Relaxed surfaces of IrCu (P63/mmc)

Miller indices refer to the conventional cell with roughly a = 5.3 Å, c = 8.6 Å. A slab's termination, or an adsorbate's site, needn't be the most stable one. Unless it was free, the lattice is the bulk crystal's, which may come from another functional.

A (0001) slab (8 Cu and 8 Ir atoms, net moment 1 μB), relaxed in r2SCAN with the first 8 atoms held:
16
Lattice="5.2905 0 0 -2.6453 4.5817 0 0 0 20.8036" pbc="T T F"
Cu 2.645 1.527 5.807
Ir 0 1.522 5.947
Ir -1.328 3.821 5.947
Ir 1.328 3.821 5.947
Ir 0 0 8.071
Cu 2.645 0 8.071
Cu -1.323 2.291 8.071
Cu 1.323 2.291 8.071
Ir 1.34 0.773 10.232
Ir 3.951 0.773 10.232
Ir 2.645 3.035 10.232
Cu 0 3.054 10.202
Ir 0 0 12.332
Cu -1.296 2.307 12.379
Cu 1.296 2.307 12.379
Cu 0 4.55 12.379

A (0001) slab with H2O added as an adsorbate (24 Cu, 2 H, 24 Ir and 1 O atoms, net moment 2.5 μB), relaxed in r2SCAN with the first 24 atoms held:
51
Lattice="0 9.1635 0 -7.9358 4.5817 0 0 0 20.8036" pbc="T T F"
Cu -2.645 1.527 5.807
Cu -5.291 6.109 5.807
Cu 0 6.109 5.807
Ir 0 1.522 5.947
Ir -6.618 3.821 5.947
Ir -3.963 3.821 5.947
Ir -1.328 3.821 5.947
Ir -2.645 6.103 5.947
Ir -6.608 8.403 5.947
Ir -3.973 8.403 5.947
Ir -1.318 8.403 5.947
Ir -5.291 10.685 5.947
Ir 0 0 8.071
Cu -3.968 2.291 8.071
Cu -1.323 2.291 8.071
Cu -5.291 4.582 8.071
Ir -2.645 4.582 8.071
Cu 0 4.582 8.071
Cu -6.613 6.873 8.071
Cu -3.968 6.873 8.071
Cu -1.323 6.873 8.071
Ir -5.291 9.163 8.071
Cu -2.645 9.163 8.071
Cu -6.613 11.454 8.071
Ir -1.331 0.769 10.243
Ir -2.648 3.032 10.229
Cu -5.29 3.055 10.204
Cu 0 3.053 10.211
Ir -6.605 5.351 10.243
Ir -3.987 5.359 10.23
Ir -1.302 5.354 10.227
Ir -5.288 7.614 10.229
Cu -2.646 7.637 10.204
Ir 0 7.629 10.242
Ir -6.634 9.935 10.227
Ir -3.949 9.941 10.23
Ir -2.643 4.582 12.327
Ir -5.293 9.164 12.327
Cu -3.986 2.301 12.383
Cu -1.301 2.321 12.368
Cu -5.274 4.543 12.366
Cu 0 4.564 12.382
Cu -6.634 6.903 12.368
Cu -3.95 6.883 12.383
Cu -1.366 6.876 12.361
Cu -2.662 9.125 12.366
Ir 0 9.159 12.377
Cu -6.57 11.458 12.361
O 0 9.103 14.641
H -0.771 8.545 14.818
H -7.165 13.127 14.818

A (0001) slab with NH3 added as an adsorbate (24 Cu, 3 H, 24 Ir and 1 N atoms, net moment 2.5 μB), relaxed in r2SCAN with the first 24 atoms held:
52
Lattice="0 9.1635 0 -7.9358 4.5817 0 0 0 20.8036" pbc="T T F"
Cu -2.645 1.527 5.807
Cu -5.291 6.109 5.807
Cu 0 6.109 5.807
Ir 0 1.522 5.947
Ir -6.618 3.821 5.947
Ir -3.963 3.821 5.947
Ir -1.328 3.821 5.947
Ir -2.645 6.103 5.947
Ir -6.608 8.403 5.947
Ir -3.973 8.403 5.947
Ir -1.318 8.403 5.947
Ir -5.291 10.685 5.947
Ir 0 0 8.071
Cu -3.968 2.291 8.071
Cu -1.323 2.291 8.071
Cu -5.291 4.582 8.071
Ir -2.645 4.582 8.071
Cu 0 4.582 8.071
Cu -6.613 6.873 8.071
Cu -3.968 6.873 8.071
Cu -1.323 6.873 8.071
Ir -5.291 9.163 8.071
Cu -2.645 9.163 8.071
Cu -6.613 11.454 8.071
Ir -1.328 0.766 10.242
Ir -2.647 3.031 10.23
Cu -5.291 3.054 10.207
Cu 0 3.053 10.207
Ir -6.607 5.348 10.242
Ir -3.986 5.358 10.23
Ir -1.302 5.354 10.23
Ir -5.288 7.613 10.23
Cu -2.645 7.636 10.207
Ir 0 7.629 10.242
Ir -6.634 9.936 10.23
Ir -3.949 9.94 10.23
Ir -2.645 4.581 12.328
Ir -5.291 9.163 12.328
Ir 0.001 -0.001 12.398
Cu -3.982 2.298 12.385
Cu -1.299 2.324 12.363
Cu -5.273 4.543 12.362
Cu 0 4.565 12.385
Cu -6.637 6.906 12.363
Cu -3.954 6.88 12.385
Cu -1.364 6.876 12.363
Cu -2.663 9.125 12.363
Cu -6.571 11.457 12.363
N -7.927 4.582 14.576
H -7.11 5.069 14.923
H -0.82 9.627 14.927
H -7.912 12.795 14.926
